Relaxed structures from a DFT study of C on Ge's site in Ge (Fd-3m); at the measured lattice

They can include metastable forms, forms that only their symmetry keeps from distorting, and reference structures, such as a clean host or a free molecule. Many lattices were held, and may come from another functional. Learned potentials proposed many of the starting structures, and made any amorphous part.

A supercell with the defect (1 C and 63 Ge atoms), relaxed in r2SCAN:
64
Lattice="-11.3141 0.0001 0 -0.0001 11.3155 0 0 0 -11.3156" pbc="T T T"
Ge -10.8 0.514 -10.798
Ge -1.922 9.393 -10.806
Ge -4.957 0.705 -10.605
Ge -7.81 3.504 -10.606
Ge -2.131 3.53 -10.599
Ge -10.609 6.358 -10.605
Ge -4.919 6.396 -10.617
Ge -7.784 9.184 -10.599
Ge -0.722 2.055 -9.254
Ge -0.691 7.846 -9.26
Ge -9.26 10.593 -9.254
Ge -3.469 10.624 -9.26
Ge -6.369 2.119 -9.192
Ge -9.195 4.946 -9.192
Ge -3.535 4.959 -9.194
Ge -6.356 7.78 -9.194
Ge -7.813 0.701 -7.812
Ge -2.125 0.706 -7.772
Ge -10.613 3.502 -7.812
Ge -4.953 3.537 -7.777
Ge -7.777 6.362 -7.777
Ge -2.114 6.395 -7.81
Ge -10.609 9.19 -7.772
Ge -4.92 9.202 -7.81
Ge -9.194 2.12 -6.372
Ge -3.537 2.12 -6.36
Ge -6.365 4.949 -6.364
Ge -0.705 4.95 -6.364
Ge -9.195 7.778 -6.36
Ge -3.535 7.78 -6.373
Ge -6.365 10.611 -6.364
Ge -0.71 10.605 -6.357
Ge -7.779 3.535 -4.95
Ge -4.953 6.362 -4.952
Ge -10.606 0.709 -4.947
Ge -4.918 0.701 -4.916
Ge -2.124 3.505 -4.919
Ge -10.613 6.397 -4.916
Ge -7.81 9.191 -4.919
Ge -2.131 9.184 -4.945
Ge -6.356 2.12 -3.534
Ge -0.705 2.065 -3.48
Ge -3.537 4.947 -3.533
Ge -9.195 4.958 -3.534
Ge -6.368 7.778 -3.533
Ge -0.722 7.84 -3.469
Ge -9.249 10.611 -3.48
Ge -3.475 10.594 -3.469
Ge -7.783 0.709 -2.123
Ge -10.606 3.532 -2.123
Ge -4.917 3.501 -2.116
Ge -7.813 6.398 -2.116
Ge -2.125 6.359 -2.12
Ge -4.956 9.19 -2.12
Ge -1.932 0.514 -1.929
Ge -10.8 9.383 -1.929
Ge -9.249 2.065 -0.71
Ge -3.475 2.055 -0.692
Ge -0.71 4.942 -0.704
Ge -6.364 4.95 -0.709
Ge -9.26 7.84 -0.692
Ge -3.468 7.847 -0.722
Ge -6.373 10.605 -0.704
C -0.696 10.619 -0.717

A supercell with the defect (1 C and 63 Ge atoms), relaxed in HSE06:
64
Lattice="-11.3141 0.0001 0 -0.0001 11.3155 0 0 0 -11.3156" pbc="T T T"
Ge -10.807 0.507 -10.802
Ge -1.917 9.398 -10.813
Ge -4.954 0.705 -10.604
Ge -7.812 3.502 -10.606
Ge -2.128 3.531 -10.602
Ge -10.609 6.361 -10.604
Ge -4.92 6.395 -10.614
Ge -7.783 9.187 -10.602
Ge -0.72 2.053 -9.258
Ge -0.695 7.848 -9.262
Ge -9.261 10.596 -9.258
Ge -3.467 10.62 -9.262
Ge -6.368 2.119 -9.193
Ge -9.195 4.947 -9.193
Ge -3.535 4.956 -9.195
Ge -6.359 7.78 -9.194
Ge -7.814 0.701 -7.812
Ge -2.126 0.706 -7.775
Ge -10.613 3.5 -7.812
Ge -4.953 3.536 -7.777
Ge -7.779 6.362 -7.777
Ge -2.116 6.394 -7.809
Ge -10.609 9.19 -7.775
Ge -4.921 9.199 -7.809
Ge -9.194 2.12 -6.371
Ge -3.536 2.119 -6.361
Ge -6.365 4.95 -6.364
Ge -0.705 4.95 -6.364
Ge -9.195 7.779 -6.361
Ge -3.535 7.78 -6.37
Ge -6.365 10.61 -6.364
Ge -0.708 10.608 -6.361
Ge -4.953 6.362 -4.95
Ge -10.607 0.707 -4.945
Ge -4.917 0.701 -4.915
Ge -7.779 3.535 -4.95
Ge -2.124 3.503 -4.917
Ge -10.613 6.397 -4.915
Ge -7.812 9.192 -4.917
Ge -2.128 9.187 -4.946
Ge -6.358 2.12 -3.534
Ge -0.707 2.061 -3.475
Ge -3.536 4.947 -3.533
Ge -9.195 4.957 -3.534
Ge -6.368 7.779 -3.533
Ge -0.72 7.844 -3.468
Ge -9.253 10.609 -3.475
Ge -3.471 10.596 -3.468
Ge -7.784 0.707 -2.122
Ge -10.607 3.531 -2.122
Ge -4.917 3.5 -2.115
Ge -7.815 6.398 -2.116
Ge -2.125 6.361 -2.12
Ge -4.954 9.19 -2.12
Ge -1.927 0.507 -1.921
Ge -10.808 9.388 -1.921
Ge -9.253 2.061 -0.708
Ge -3.471 2.053 -0.695
Ge -0.708 4.947 -0.706
Ge -6.365 4.95 -0.709
Ge -9.261 7.844 -0.695
Ge -3.467 7.848 -0.719
Ge -6.368 10.608 -0.706
C -0.696 10.62 -0.717

A supercell with the defect (1 C and 63 Ge atoms), relaxed in PBEsol:
64
Lattice="-11.3141 0.0001 0 -0.0001 11.3155 0 0 0 -11.3156" pbc="T T T"
Ge -10.81 0.504 -10.804
Ge -1.913 9.403 -10.816
Ge -4.955 0.705 -10.605
Ge -7.813 3.501 -10.605
Ge -2.129 3.531 -10.601
Ge -10.609 6.36 -10.605
Ge -4.92 6.395 -10.617
Ge -7.783 9.187 -10.601
Ge -0.72 2.051 -9.26
Ge -0.694 7.85 -9.264
Ge -9.263 10.596 -9.26
Ge -3.465 10.621 -9.264
Ge -6.368 2.118 -9.193
Ge -9.196 4.947 -9.193
Ge -3.535 4.957 -9.195
Ge -6.358 7.78 -9.195
Ge -7.816 0.701 -7.814
Ge -2.125 0.705 -7.774
Ge -10.613 3.499 -7.814
Ge -4.953 3.536 -7.777
Ge -7.779 6.362 -7.777
Ge -2.114 6.395 -7.81
Ge -10.609 9.19 -7.774
Ge -4.92 9.201 -7.81
Ge -9.194 2.12 -6.371
Ge -3.537 2.119 -6.361
Ge -0.704 4.949 -6.364
Ge -6.364 4.951 -6.365
Ge -9.195 7.778 -6.361
Ge -3.535 7.78 -6.371
Ge -6.365 10.611 -6.364
Ge -0.708 10.608 -6.36
Ge -7.778 3.536 -4.951
Ge -4.953 6.362 -4.95
Ge -10.607 0.708 -4.945
Ge -4.917 0.701 -4.914
Ge -2.125 3.502 -4.916
Ge -10.613 6.398 -4.914
Ge -7.812 9.19 -4.916
Ge -2.128 9.187 -4.946
Ge -6.358 2.12 -3.534
Ge -0.71 2.06 -3.475
Ge -3.537 4.948 -3.532
Ge -9.194 4.957 -3.534
Ge -6.367 7.778 -3.532
Ge -0.719 7.846 -3.465
Ge -9.254 10.606 -3.475
Ge -3.469 10.596 -3.465
Ge -7.785 0.708 -2.122
Ge -10.607 3.53 -2.122
Ge -4.916 3.498 -2.115
Ge -7.816 6.399 -2.115
Ge -2.125 6.361 -2.119
Ge -4.954 9.19 -2.119
Ge -1.926 0.504 -1.919
Ge -10.81 9.389 -1.919
Ge -9.255 2.06 -0.705
Ge -3.469 2.051 -0.695
Ge -6.365 4.95 -0.71
Ge -0.708 4.945 -0.706
Ge -9.263 7.846 -0.694
Ge -3.463 7.852 -0.719
Ge -6.369 10.608 -0.706
C -0.694 10.622 -0.72

A supercell with the defect (1 C and 63 Ge atoms), relaxed in RPBE:
64
Lattice="-11.3141 0.0001 0 -0.0001 11.3155 0 0 0 -11.3156" pbc="T T T"
Ge -10.808 0.507 -10.802
Ge -1.916 9.399 -10.813
Ge -4.954 0.705 -10.605
Ge -7.813 3.502 -10.607
Ge -2.128 3.532 -10.602
Ge -10.609 6.361 -10.605
Ge -4.919 6.396 -10.618
Ge -7.783 9.187 -10.602
Ge -0.717 2.052 -9.26
Ge -0.698 7.849 -9.263
Ge -9.263 10.598 -9.26
Ge -3.466 10.618 -9.263
Ge -6.368 2.119 -9.192
Ge -9.196 4.947 -9.192
Ge -3.535 4.957 -9.194
Ge -6.358 7.78 -9.194
Ge -7.816 0.7 -7.813
Ge -2.125 0.706 -7.775
Ge -10.615 3.499 -7.813
Ge -4.953 3.536 -7.777
Ge -7.778 6.362 -7.777
Ge -2.113 6.395 -7.81
Ge -10.609 9.19 -7.775
Ge -4.92 9.202 -7.81
Ge -9.194 2.12 -6.371
Ge -3.537 2.119 -6.361
Ge -0.705 4.949 -6.364
Ge -6.364 4.951 -6.365
Ge -9.195 7.778 -6.361
Ge -3.535 7.78 -6.371
Ge -6.365 10.611 -6.364
Ge -0.708 10.608 -6.36
Ge -7.778 3.536 -4.951
Ge -4.953 6.362 -4.951
Ge -10.606 0.708 -4.945
Ge -4.917 0.7 -4.914
Ge -2.124 3.503 -4.917
Ge -10.615 6.398 -4.914
Ge -7.812 9.192 -4.917
Ge -2.128 9.187 -4.947
Ge -6.358 2.12 -3.534
Ge -0.712 2.06 -3.474
Ge -3.537 4.947 -3.532
Ge -9.194 4.956 -3.534
Ge -6.367 7.778 -3.532
Ge -0.717 7.846 -3.466
Ge -9.254 10.604 -3.474
Ge -3.469 10.599 -3.466
Ge -7.785 0.708 -2.123
Ge -10.606 3.53 -2.123
Ge -4.916 3.499 -2.114
Ge -7.816 6.399 -2.114
Ge -2.125 6.361 -2.12
Ge -4.954 9.19 -2.12
Ge -1.928 0.507 -1.921
Ge -10.807 9.388 -1.922
Ge -9.255 2.06 -0.703
Ge -3.469 2.052 -0.697
Ge -6.365 4.949 -0.709
Ge -0.708 4.946 -0.706
Ge -9.263 7.846 -0.697
Ge -3.465 7.851 -0.715
Ge -6.369 10.608 -0.706
C -0.695 10.62 -0.718
